Relaxed structures from a DFT study of In on Al's site near the interface of amorphous Al2O3 on amorphous InGaZnO4

They can include metastable forms and reference structures, such as a clean host or a free molecule. Learned potentials proposed many of the starting structures, and made any amorphous part.

A periodic cell (Al51Ga20In21O158Zn20), relaxed in HSE06:
270
Lattice="11 0 0 0 11 0 0 0 25.6374" pbc="T T T"
O 7.586 9.477 0.249
O 0.259 9.91 0.241
Ga 8.289 3.746 0.302
In 2.589 3.955 0.506
Zn 6.856 0.232 0.595
O 5.702 7.197 0.639
Zn 3.594 0.529 0.681
Ga 5.692 5.316 1.085
O 8.992 5.319 1.051
In 10.962 6.126 1.138
In 3.584 7.529 1.072
O 1.391 7.702 1.108
In 9.411 9.075 1.099
O 5.872 3.234 1.18
O 3.839 5.409 1.305
O 3.073 2.209 1.622
O 9.054 2.675 1.613
Zn 10.964 2.871 1.625
O 3.349 9.763 1.561
O 0.4 0.949 1.736
Zn 1.478 9.635 1.817
O 5.638 0.314 2.151
O 0.911 4.452 2.186
O 9.695 7.497 2.533
Ga 5.82 2.076 2.552
O 8.866 10.489 2.624
O 6.405 5.579 2.872
Zn 8.459 5.755 2.902
Ga 10.435 0.282 3.135
O 4.375 7.724 3.085
Ga 2.898 1.989 3.416
In 4.389 9.899 3.399
Zn 8.836 2.801 3.53
O 0.468 9.693 3.505
O 1.148 6.694 3.699
O 7.152 1.93 3.822
O 4.64 2.654 3.881
Ga 10.813 7.93 3.948
Zn 5.041 4.671 4.006
Ga 1.382 4.842 3.956
O 2.977 0.309 4.1
O 9.248 4.52 4.244
Zn 2.964 7.101 4.274
In 6.096 7.371 4.305
O 6.166 9.444 4.349
O 1.705 2.965 4.361
In 7.61 10.906 4.38
O 10.102 1.47 4.472
O 3.24 5.156 4.567
Zn 1.699 10.119 5.004
O 7.946 6.942 5.079
O 3.071 8.798 5.164
Ga 5.737 2.343 5.502
O 6.196 4.152 5.542
Zn 0.109 2.806 5.616
O 10.714 8.047 5.742
O 0.828 4.811 5.842
O 8.915 10.131 5.808
In 8.246 5.016 5.951
O 6.68 0.897 6.077
O 5.126 6.793 6.115
In 2.777 3.933 6.302
O 4.139 2.233 6.548
Zn 0.326 6.449 6.693
In 8.773 8.207 6.679
O 0.994 10.645 6.753
In 9.949 0.42 7.027
In 3.952 8.236 6.959
Zn 2.779 0.826 7.084
O 9.736 2.521 7.109
O 1.49 2.455 7.153
Zn 5.625 5.314 7.368
O 9.446 6.231 7.376
O 4.255 10.316 7.374
O 1.832 7.553 7.602
O 7.447 4.416 7.793
O 7.063 8.769 7.82
In 6.415 10.788 7.783
Ga 0.909 9.149 7.863
O 3.955 4.425 7.96
O 8.397 0.372 8.478
In 8.046 2.545 8.528
Ga 4.353 2.659 8.511
O 10.187 8.893 8.477
O 6.029 1.873 8.661
In 0.243 3.023 8.739
Zn 8.576 5.501 9.007
O 3.315 1.106 9.079
O 4.23 8.239 9.069
O 10.912 0.968 9.244
O 5.895 6.022 9.287
O 1.985 9.679 9.349
Ga 3.893 10.129 9.255
O 9.479 3.811 9.63
Zn 2.252 7.516 9.588
In 6.321 8.051 9.611
O 5.672 10.333 9.935
Zn 1.615 0.496 9.976
O 1.588 3.908 10.018
Ga 9.96 7.933 10.076
O 8.301 7.044 10.223
In 9.357 0.206 10.436
O 4.448 3.375 10.369
Ga 4.663 5.232 10.365
O 0.442 6.924 10.387
Zn 6.009 1.399 10.565
O 7.937 1.762 10.666
O 3.175 6.349 10.799
Ga 2.786 3.03 11.172
O 9.638 9.332 11.287
O 2.089 1.403 11.586
In 1.146 5.351 11.624
In 9.186 3.059 11.671
O 3.483 9.292 11.776
O 5.373 5.837 12.045
Zn 7.441 6.328 11.989
Ga 4.228 7.43 12.019
O 5.985 8.328 12.06
Zn 5.194 10.202 12.157
O 10.124 1.028 12.294
O 5.246 1.092 12.259
O 10.954 3.703 12.349
O 8.067 4.594 12.442
O 2.738 4.195 12.573
Ga 0.862 1.258 12.919
Ga 9.844 8.924 13.088
O 0.63 8.358 13.271
Ga 2.371 9.206 13.261
O 8.374 7.691 13.392
Zn 4.333 4.741 13.455
O 3.215 7.388 13.524
O 0.449 5.708 13.629
Ga 5.99 1.813 13.717
O 7.869 2.145 13.829
O 1.577 10.819 13.84
O 5.803 3.604 13.905
Ga 6.734 8.444 13.882
Al 7.604 3.989 14.031
Al 0.006 4.06 14.139
O 6.37 10.213 14.107
O 0.564 2.315 14.377
Al 0.797 7.111 14.539
O 9.58 10.078 14.488
In 9.385 1.126 14.843
O 9.339 4.02 14.921
O 7.153 5.466 14.926
O 3.075 9.264 15.096
O 4.101 5.689 15.302
Al 3.639 7.538 15.33
O 5.71 7.637 15.276
O 5.378 1.395 15.445
O 10.426 7.553 15.534
In 8.787 6.415 15.622
Al 1.931 10.501 15.607
O 1.997 6.779 15.731
Al 6.272 10.896 15.738
O 3.054 3.375 15.757
O 0.714 4.28 15.918
Al 5.728 5.75 15.936
Al 2.457 5.045 16.046
Al 9.817 9.159 16.028
Al 1.341 2.535 16.074
O 7.916 0.306 16.28
O 2.216 1.042 16.299
O 8.177 8.431 16.256
Al 4.581 2.741 16.39
O 0.428 9.871 16.386
O 10.452 1.938 16.557
Al 9.659 3.561 16.758
O 5.671 4.122 16.812
O 5.547 9.743 16.828
Al 6.575 8.24 16.965
O 7.985 2.825 17.294
O 8.862 5.125 17.268
O 3.92 7.679 17.279
O 6.59 6.418 17.412
Al 7.204 4.37 17.668
O 2.729 10.206 17.695
Al 7.893 1.165 17.826
O 2.483 5.219 17.822
Al 4.175 9.321 17.839
O 4.264 1.954 17.924
O 1.51 2.627 18.041
Al 2.614 1.084 18.143
Al 0.973 9.644 18.075
Al 2.685 6.892 18.305
O 10.305 3.552 18.525
O 1.346 7.99 18.513
O 6.462 0.549 18.647
O 10.186 9.15 18.575
Al 10.876 1.83 18.677
Al 1.139 4.337 18.665
O 6.771 8.523 18.737
O 0.872 0.257 18.843
O 9.314 0.864 18.814
O 0.106 5.787 18.871
Al 9.438 5.099 19.214
Al 7.195 6.807 19.177
Al 10.682 7.483 19.262
O 7.425 4.786 19.372
O 8.934 6.87 19.355
Al 5.095 1.539 19.468
O 4.542 9.366 19.623
Al 9.474 10.335 19.68
Al 6.369 9.989 19.802
O 3.32 0.924 19.888
O 3.426 6.767 19.919
O 1.869 4.275 20.349
O 5.967 2.832 20.445
O 5.924 6.427 20.372
O 0.455 1.952 20.462
O 7.982 10.207 20.516
Al 0.973 0.231 20.732
Al 4.821 7.797 20.733
Al 6.131 4.657 20.807
O 2.059 9.782 20.846
O 5.55 0.385 20.874
O 9.766 4.741 20.94
Al 3.742 10.505 20.93
O 0.113 7.504 20.986
Al 2.937 5.516 21.055
O 10.441 10.407 21.1
Al 1.303 3.032 21.492
O 6.178 8.826 21.454
O 4.356 4.605 21.636
Al 6.587 1.698 21.808
Al 0.045 5.815 21.809
Al 1.654 8.197 21.772
O 3.6 8.247 22.005
Al 7.582 9.641 22.135
O 8.257 2.368 22.237
O 1.81 6.305 22.155
O 7.182 4.882 22.308
Al 8.868 4.225 22.388
O 1.002 0.492 22.543
O 2.687 2.483 22.519
O 0.427 4.003 22.638
O 3.848 10.946 22.736
Al 4.136 3.405 22.922
Al 10.601 10.264 22.882
O 6.979 0.131 22.99
O 9.046 9.096 22.987
O 5.611 2.453 23.108
O 9.777 5.972 23.081
Al 2.467 0.873 23.32
O 0.753 8.873 23.275
O 5.031 6.463 23.602
Al 4.145 7.925 23.632
Al 6.578 5.778 23.72
Al 5.337 10.841 23.69
Al 9.276 7.487 23.767
Al 8.701 1.742 23.853
O 9.986 0.541 24.174
O 9.309 3.556 24.191
O 7.58 7.184 24.194
O 5.369 9.146 24.24
Al 0.098 3.921 24.331
O 4.064 3.508 24.686
O 2.828 8.058 24.758
O 2.152 0.533 24.977
Al 5.716 2.675 25.005
Al 1.039 8.401 25.01
O 5.177 0.845 25.145
O 6.688 4.624 25.101
O 7.496 1.968 25.156
O 1.009 5.115 25.221
O 10.26 7.675 25.233
Al 6.561 8.237 25.198
O 0.554 2.558 25.336
Al 0.443 0.737 25.505

A periodic cell (Al51Ga20In21O158Zn20, charge -1, net moment 1 μB), relaxed in HSE06:
270
Lattice="11 0 0 0 11 0 0 0 25.6374" pbc="T T T"
O 7.59 9.478 0.235
O 0.27 9.906 0.221
Ga 8.289 3.751 0.299
In 2.586 3.951 0.506
Zn 6.866 0.234 0.607
O 5.7 7.188 0.62
Zn 3.617 0.526 0.699
O 8.989 5.325 1.043
Ga 5.69 5.308 1.083
In 3.583 7.527 1.075
O 1.391 7.699 1.1
In 9.416 9.076 1.093
O 5.87 3.231 1.168
In 10.963 6.123 1.151
O 3.837 5.407 1.29
O 3.072 2.211 1.621
O 9.056 2.674 1.596
Zn 10.965 2.862 1.628
O 3.346 9.751 1.554
O 0.4 0.94 1.723
Zn 1.476 9.634 1.815
O 5.601 0.323 2.123
O 0.914 4.443 2.179
Ga 5.805 2.078 2.548
O 9.696 7.499 2.522
O 8.857 10.495 2.601
O 6.399 5.571 2.858
Zn 8.45 5.769 2.903
Ga 10.428 0.28 3.125
O 4.37 7.717 3.081
Ga 2.89 1.992 3.418
In 4.376 9.895 3.404
Zn 8.827 2.805 3.518
O 0.46 9.692 3.497
O 1.139 6.687 3.679
O 7.145 1.925 3.803
O 4.631 2.656 3.878
Ga 10.809 7.927 3.947
Zn 5.032 4.68 4.01
Ga 1.365 4.835 3.96
O 2.962 0.307 4.086
O 9.25 4.523 4.225
Zn 2.954 7.098 4.274
In 6.096 7.377 4.304
O 6.168 9.453 4.328
O 10.089 1.483 4.44
O 1.69 2.96 4.359
In 7.618 10.914 4.389
O 3.227 5.154 4.565
O 7.956 6.94 5.048
Zn 1.686 10.125 5.008
O 3.065 8.803 5.152
Ga 5.729 2.349 5.503
O 6.193 4.154 5.53
Zn 0.099 2.778 5.621
O 10.721 8.047 5.74
O 0.812 4.808 5.838
O 8.919 10.135 5.81
In 8.248 5.013 5.939
O 6.682 0.911 6.079
O 5.125 6.793 6.11
In 2.761 3.943 6.312
O 4.131 2.241 6.548
Zn 0.321 6.444 6.703
In 8.768 8.205 6.665
O 0.995 10.651 6.764
In 3.948 8.24 6.952
In 9.937 0.392 7.084
Zn 2.768 0.831 7.086
O 9.729 2.501 7.119
O 1.481 2.457 7.159
Zn 5.622 5.317 7.368
O 9.438 6.236 7.37
O 4.253 10.326 7.372
O 1.833 7.545 7.6
O 7.436 4.422 7.783
O 7.047 8.774 7.791
In 6.411 10.797 7.786
Ga 0.909 9.141 7.856
O 3.949 4.432 7.966
O 8.378 0.373 8.524
In 8.034 2.549 8.523
Ga 4.344 2.664 8.509
O 10.182 8.906 8.473
O 6.02 1.875 8.669
In 0.228 3.03 8.746
Zn 8.558 5.516 8.997
O 3.301 1.115 9.085
O 4.227 8.245 9.065
Ga 3.888 10.138 9.249
O 10.882 0.993 9.327
O 5.893 6.014 9.3
O 1.983 9.678 9.351
O 9.451 3.825 9.624
Zn 2.25 7.531 9.589
In 6.319 8.05 9.584
Zn 1.603 0.485 9.98
O 1.587 3.908 10.017
O 5.651 10.344 9.961
Ga 9.955 7.953 10.074
O 8.295 7.061 10.225
O 4.449 3.369 10.373
Ga 4.649 5.232 10.373
O 0.44 6.947 10.397
In 9.329 0.228 10.512
Zn 5.985 1.424 10.578
O 7.92 1.775 10.714
O 3.166 6.362 10.803
Ga 2.78 3.016 11.163
O 9.65 9.342 11.317
O 2.065 1.397 11.592
In 1.163 5.367 11.61
In 9.15 3.123 11.662
O 3.477 9.287 11.798
Zn 7.403 6.352 11.968
Ga 4.217 7.434 12.037
O 5.347 5.841 12.057
O 5.979 8.323 12.107
Zn 5.205 10.198 12.129
O 5.212 1.091 12.272
O 10.898 3.784 12.328
O 7.988 4.609 12.441
O 10.088 1.066 12.476
O 2.745 4.198 12.546
Ga 0.884 1.276 12.965
Ga 9.85 8.886 13.104
O 0.644 8.356 13.287
Ga 2.374 9.217 13.28
O 8.373 7.661 13.417
Zn 4.302 4.76 13.466
O 3.208 7.387 13.554
Ga 5.934 1.827 13.73
O 0.568 5.704 13.661
O 7.802 2.169 13.856
O 5.749 3.614 13.944
Ga 6.733 8.442 13.899
O 1.566 10.82 13.875
Al 7.56 3.995 14.032
Al 0.035 4.086 14.119
O 6.382 10.215 14.121
O 0.803 2.471 14.318
O 9.57 10.028 14.505
Al 0.842 7.123 14.56
In 9.317 1.076 14.763
O 9.354 4.076 14.873
O 7.135 5.449 14.963
O 3.084 9.27 15.116
O 4.092 5.693 15.329
O 5.71 7.637 15.299
Al 3.652 7.543 15.352
O 5.35 1.388 15.464
O 10.444 7.533 15.532
In 8.808 6.387 15.577
Al 1.931 10.498 15.632
Al 6.259 10.897 15.744
O 3.05 3.395 15.803
O 2.007 6.8 15.792
O 0.676 4.292 16.009
Al 5.717 5.745 15.966
Al 9.827 9.13 16.041
Al 1.353 2.541 16.057
Al 2.446 5.057 16.078
O 7.905 0.293 16.274
O 2.219 1.042 16.315
O 8.194 8.399 16.273
O 10.445 1.934 16.398
Al 4.578 2.748 16.409
O 0.435 9.85 16.405
Al 9.71 3.57 16.704
O 5.67 4.117 16.843
O 5.555 9.741 16.843
Al 6.587 8.233 16.971
O 8.009 2.822 17.258
O 8.881 5.12 17.257
O 3.935 7.679 17.299
O 6.588 6.414 17.431
Al 7.232 4.359 17.651
O 2.731 10.2 17.711
Al 7.91 1.17 17.804
Al 4.182 9.322 17.848
O 4.262 1.95 17.94
O 2.501 5.215 17.852
O 1.496 2.604 18.055
Al 0.976 9.633 18.094
Al 2.616 1.079 18.151
Al 2.693 6.893 18.312
O 10.303 3.523 18.506
O 1.349 7.981 18.531
O 6.482 0.559 18.647
Al 1.135 4.329 18.647
O 10.19 9.138 18.589
Al 10.892 1.83 18.736
O 6.788 8.523 18.744
O 9.335 0.861 18.793
O 0.873 0.247 18.865
O 0.103 5.772 18.867
Al 9.438 5.079 19.202
Al 7.203 6.799 19.173
Al 10.681 7.467 19.267
O 7.44 4.767 19.363
O 8.938 6.854 19.364
Al 5.106 1.533 19.471
O 4.554 9.362 19.628
Al 9.486 10.337 19.68
Al 6.383 9.989 19.799
O 3.319 0.914 19.9
O 3.438 6.767 19.925
O 1.867 4.268 20.343
O 5.976 2.823 20.445
O 5.936 6.416 20.369
O 0.457 1.942 20.495
O 7.993 10.218 20.517
Al 0.988 0.216 20.75
Al 4.837 7.789 20.736
Al 6.142 4.646 20.797
O 2.066 9.765 20.845
O 5.558 0.377 20.87
O 9.778 4.719 20.932
Al 3.75 10.491 20.935
Al 2.945 5.506 21.044
O 0.118 7.489 20.987
O 10.447 10.407 21.107
O 6.196 8.817 21.449
Al 1.316 3.035 21.499
O 4.361 4.592 21.621
Al 6.595 1.69 21.809
Al 0.053 5.801 21.805
Al 1.662 8.184 21.772
O 3.613 8.25 22.004
O 1.823 6.297 22.149
Al 7.592 9.639 22.133
O 8.264 2.359 22.232
O 7.189 4.875 22.299
Al 8.873 4.219 22.382
O 2.696 2.476 22.517
O 1.021 0.47 22.555
O 0.444 4.009 22.642
O 3.859 10.941 22.735
Al 4.144 3.403 22.918
Al 10.609 10.254 22.889
O 6.981 0.124 22.985
O 9.054 9.089 22.984
O 5.619 2.454 23.101
O 9.776 5.965 23.067
Al 2.484 0.869 23.329
O 0.758 8.857 23.269
O 5.035 6.451 23.573
Al 4.151 7.913 23.631
Al 6.583 5.772 23.712
Al 5.345 10.831 23.692
Al 9.28 7.479 23.763
Al 8.71 1.743 23.853
O 9.992 0.538 24.166
O 9.315 3.554 24.179
O 7.582 7.179 24.184
O 5.373 9.135 24.233
Al 0.101 3.922 24.333
O 4.066 3.506 24.679
O 2.831 8.044 24.75
O 2.171 0.538 24.985
Al 5.72 2.671 25
Al 1.042 8.389 25.007
O 5.182 0.843 25.133
O 7.5 1.965 25.148
O 6.691 4.617 25.088
O 1.006 5.119 25.219
O 10.263 7.67 25.225
Al 6.568 8.233 25.195
O 0.56 2.555 25.328
Al 0.457 0.734 25.503
